Relaxed structures: Fm-3m CdF2(111) on Fm-3m CaTe(100)

5 cells of CdF2(111) on 3 of CaTe(100), with [1-21] along [001]; the film is strained by +0.3% and −3.5% in the plane and +2.3% along its normal. The learned potential PET-MAD placed the film on the substrate, for up to three pairs of terminations. DFT then relaxed up to 6 Å on each side of the interface, with the rest of the substrate held and the rest of the film rigid, and the same atoms of each slab alone.

The interface (18 Ca, 30 Cd, 60 F and 18 Te atoms), relaxed in r2SCAN+rVV10:
126
Lattice="4.497 4.497 0 -8.994 4.497 0 0 0 50.4" pbc="T T F"
Te -8.991 4.496 7.162
Te -4.494 4.496 7.162
Te 0.003 4.496 7.162
Ca -2.244 2.248 7.326
Ca -6.741 6.745 7.326
Ca -2.244 6.745 7.326
Te -2.246 2.25 10.419
Ca -8.987 4.5 10.367
Ca -4.49 4.5 10.367
Ca 0.007 4.5 10.367
Te -6.743 6.747 10.419
Te -2.246 6.747 10.419
Te 0 0 13.572
Ca -2.248 2.249 13.572
Ca 2.248 2.249 13.572
Te -4.497 4.497 13.572
Te 0 4.497 13.572
Ca -2.248 6.746 13.572
Ca 0 0 16.752
Te -2.248 2.249 16.752
Te 2.248 2.249 16.752
Ca -4.497 4.497 16.752
Ca 0 4.497 16.752
Te -2.248 6.746 16.752
Ca 2.228 2.259 19.915
Te -4.51 4.504 19.9
Ca -2.239 6.726 19.916
Te -4.492 8.982 19.9
Ca -2.217 2.281 19.955
Te 0.035 4.534 20.028
Ca -0.01 0.083 23.026
Ca -4.417 4.49 23.026
Te -2.105 2.394 23.122
Te -6.647 6.694 23.16
Te -2.302 6.846 23.16
Ca 0.191 4.69 23.538
F -8.691 4.499 25.237
F -4.498 4.802 25.237
F 1.292 3.918 25.468
F -0.582 5.792 25.468
Cd -6.828 5.813 25.923
Cd -3.184 6.667 25.923
F -2.023 2.476 26.233
Cd -4.13 3.041 26.57
Cd 3.039 4.867 26.57
Cd -0.538 3.962 26.773
F -6.343 3.73 26.888
F -5.267 7.15 26.89
F 0.358 1.874 27.24
F -2.627 4.859 27.241
F 0.955 5.454 27.592
F -4.208 3.196 28.812
F 3.191 4.79 28.811
F -6.726 5.75 28.873
F -3.249 6.768 28.873
F -0.6 3.9 29.004
Cd 0.148 1.837 29.648
Cd -2.664 4.65 29.648
Cd -6.256 3.711 29.66
Cd -5.288 7.24 29.66
Cd 0.974 5.475 29.767
F -2.043 2.459 30.473
F 1.611 3.385 30.469
F -8.318 4.303 30.521
F -4.696 5.178 30.521
F -1.116 6.114 30.469
F 0.05 1.852 32.038
F -6.246 3.651 32.038
F -2.648 4.55 32.038
F 0.949 5.45 32.038
F -5.347 7.248 32.038
Cd -2.042 2.46 32.846
Cd 1.556 3.359 32.846
Cd -8.337 4.258 32.846
Cd -4.74 5.158 32.846
Cd -1.142 6.057 32.846
F -4.132 3.066 33.652
F -0.534 3.966 33.652
F 3.063 4.865 33.652
F -6.83 5.764 33.652
F -3.233 6.664 33.652
F -2.049 2.452 35.215
F 1.549 3.351 35.215
F -8.345 4.25 35.215
F -4.747 5.15 35.215
F -1.149 6.049 35.215
Cd -4.14 3.059 36.023
Cd -0.543 3.959 36.023
Cd 3.055 4.858 36.023
Cd -6.838 5.757 36.023
Cd -3.241 6.657 36.023
F 0.065 1.867 36.829
F -6.231 3.666 36.829
F -2.633 4.565 36.829
F 0.965 5.465 36.829
F -5.331 7.264 36.829
F -4.168 3.031 38.376
F -0.571 3.931 38.376
F 3.027 4.83 38.376
F -6.866 5.729 38.376
F -3.269 6.629 38.376
Cd 0.034 1.838 39.188
Cd -6.262 3.637 39.188
Cd -2.664 4.536 39.188
Cd 0.933 5.436 39.188
Cd -5.363 7.235 39.188
F -2.056 2.445 39.98
F 1.541 3.344 39.98
F -8.352 4.244 39.98
F -4.755 5.143 39.98
F -1.157 6.043 39.98
F 0.013 1.813 41.528
F -6.283 3.612 41.528
F -2.686 4.511 41.528
F 0.912 5.411 41.528
F -5.384 7.209 41.528
Cd -2.083 2.415 42.353
Cd 1.514 3.314 42.353
Cd -8.379 4.213 42.353
Cd -4.782 5.113 42.353
Cd -1.184 6.012 42.353
F -4.188 3.009 43.175
F -0.59 3.909 43.175
F 3.008 4.808 43.175
F -6.886 5.708 43.175
F -3.288 6.607 43.175

The strained slab of Fm-3m CdF2(111) alone (30 Cd and 60 F atoms), relaxed in r2SCAN+rVV10:
90
Lattice="4.497 4.497 0 -8.994 4.497 0 0 0 30.72" pbc="T T F"
F -1.976 2.524 6.631
F 1.622 3.423 6.63
F -8.272 4.322 6.629
F -4.675 5.222 6.63
F -1.077 6.122 6.631
Cd -4.081 3.118 7.449
Cd -0.483 4.017 7.449
Cd 3.114 4.916 7.449
Cd -6.779 5.815 7.449
Cd -3.182 6.715 7.449
F 0.12 1.922 8.252
F -6.175 3.721 8.252
F -2.577 4.621 8.252
F 1.02 5.521 8.252
F -5.276 7.318 8.252
F -4.111 3.088 9.805
F -0.514 3.987 9.805
F 3.084 4.886 9.804
F -6.809 5.786 9.804
F -3.212 6.685 9.805
Cd 0.091 1.894 10.61
Cd -6.205 3.693 10.611
Cd -2.607 4.592 10.611
Cd 0.991 5.492 10.61
Cd -5.305 7.29 10.611
F -2.002 2.499 11.413
F 1.595 3.398 11.413
F -8.298 4.297 11.413
F -4.7 5.197 11.413
F -1.103 6.097 11.413
F 0.06 1.864 12.963
F -6.236 3.663 12.963
F -2.638 4.562 12.963
F 0.96 5.461 12.963
F -5.336 7.26 12.963
Cd -2.031 2.471 13.77
Cd 1.566 3.371 13.77
Cd -8.327 4.27 13.77
Cd -4.729 5.17 13.77
Cd -1.132 6.069 13.77
F -4.122 3.078 14.576
F -0.524 3.977 14.576
F 3.073 4.877 14.576
F -6.82 5.776 14.576
F -3.222 6.676 14.576
F -2.038 2.463 16.14
F 1.559 3.363 16.14
F -8.334 4.262 16.14
F -4.737 5.162 16.14
F -1.139 6.061 16.14
Cd -4.13 3.071 16.947
Cd -0.532 3.97 16.947
Cd 3.065 4.87 16.947
Cd -6.828 5.769 16.947
Cd -3.231 6.669 16.947
F 0.076 1.879 17.753
F -6.22 3.678 17.753
F -2.623 4.577 17.753
F 0.975 5.476 17.753
F -5.321 7.275 17.753
F -4.158 3.043 19.3
F -0.56 3.942 19.3
F 3.037 4.842 19.3
F -6.856 5.741 19.3
F -3.259 6.641 19.3
Cd 0.044 1.85 20.113
Cd -6.252 3.649 20.113
Cd -2.654 4.548 20.113
Cd 0.943 5.447 20.113
Cd -5.352 7.246 20.113
F -2.046 2.457 20.904
F 1.552 3.356 20.904
F -8.342 4.255 20.904
F -4.744 5.155 20.904
F -1.147 6.054 20.904
F 0.023 1.825 22.452
F -6.273 3.624 22.452
F -2.675 4.523 22.452
F 0.922 5.422 22.452
F -5.374 7.221 22.452
Cd -2.073 2.426 23.277
Cd 1.525 3.326 23.277
Cd -8.369 4.225 23.277
Cd -4.771 5.125 23.277
Cd -1.174 6.024 23.277
F -4.177 3.021 24.099
F -0.58 3.921 24.099
F 3.018 4.82 24.099
F -6.876 5.719 24.099
F -3.278 6.619 24.099
